Crystal record: Y2Mn3CrSi4 (P-4m2)

Y2Mn3CrSi4 was modelled from Y2Mn3FeSi4 (P-4m2; itself a constructed crystal) by replacing Fe by Cr.

VASP relaxed the cell in PBEsol, with PBE PAW potentials (Si, Cr_pv, Mn_pv, Y_sv), a 500 eV cutoff, Gaussian smearing of 0.1 eV. A copy was also relaxed with the machine-learned potential SevenNet-l3i5.

Computing times, on virtual CPUs of a shared Intel Xeon server
Method | k-points | One run
PBEsol (VASP) | 9×9×3 | not given
SevenNet-l3i5 | n/a | under 1 s on 1 CPU
PBEsol+DMFT (w2dynamics) | 10×10×4 | 12 min on 16 CPUs
One run is the wall time to compute the 10-atom cell from scratch, at fixed geometry with those k-points, plus any analysis of its bands, orbitals and charges, which differs between methods. DMFT's k-points and times are for primitive cells, which can have fewer atoms, and one run covers its bands and all the iterations of its loop.

The formation energy's elemental references include antiferromagnetic fcc Mn. Bulk Y2Mn3CrSi4 was computed with parallel spins. At its relaxed geometry under PBEsol, one antiparallel start ends about 85 meV per magnetic atom higher, and no other order was tried.

The crystal is tetragonal (P-4m2). Its primitive cell in JSON:
{"lattice_angstrom": [[0.0, 2.7193, -2.7193], [0.0, 2.7193, 2.7193], [10.2956, 0.0, 0.0]], "species": ["Si", "Si", "Si", "Si", "Mn", "Mn", "Mn", "Cr", "Y", "Y"], "fractional": [[0.0, 0.5, 0.6323], [0.5, 0.0, 0.3677], [0.0, 0.5, 0.8715], [0.5, 0.0, 0.1285], [0.0, 0.0, 0.0], [0.5, 0.5, 0.0], [0.5, 0.5, 0.5], [0.0, 0.0, 0.5], [0.0, 0.5, 0.2479], [0.5, 0.0, 0.7521]]}

At 0 K, SevenNet-l3i5 finds no imaginary vibration in a supercell of 40 atoms.

Property | Method and value
Formation energy (eV/atom) | PBEsol gives −0.612, SevenNet-l3i5 gives −0.606
Spin moment per atom (μB) | PBEsol gives 0.59
Volume per atom (Å³) | PBEsol gives 15.23, SevenNet-l3i5 gives 15.93
Bulk modulus (GPa) | SevenNet-l3i5 gives 122

It has no band gap in PBEsol, and the states at the Fermi level are mainly Mn d and Cr d. Dynamical mean-field theory (PBEsol+DMFT in w2dynamics; U = 4.5 eV and J = 0.7 eV on Cr d; U = 6 eV and J = 0.76 eV on Mn d) describes the paramagnet at 600 K. Such results depend on U and J. The paramagnet is a bad metal, in which d electrons of Mn scatter too strongly to form quasiparticles, so it has no mass enhancement. It has unscreened d moments of up to 1.9 μB.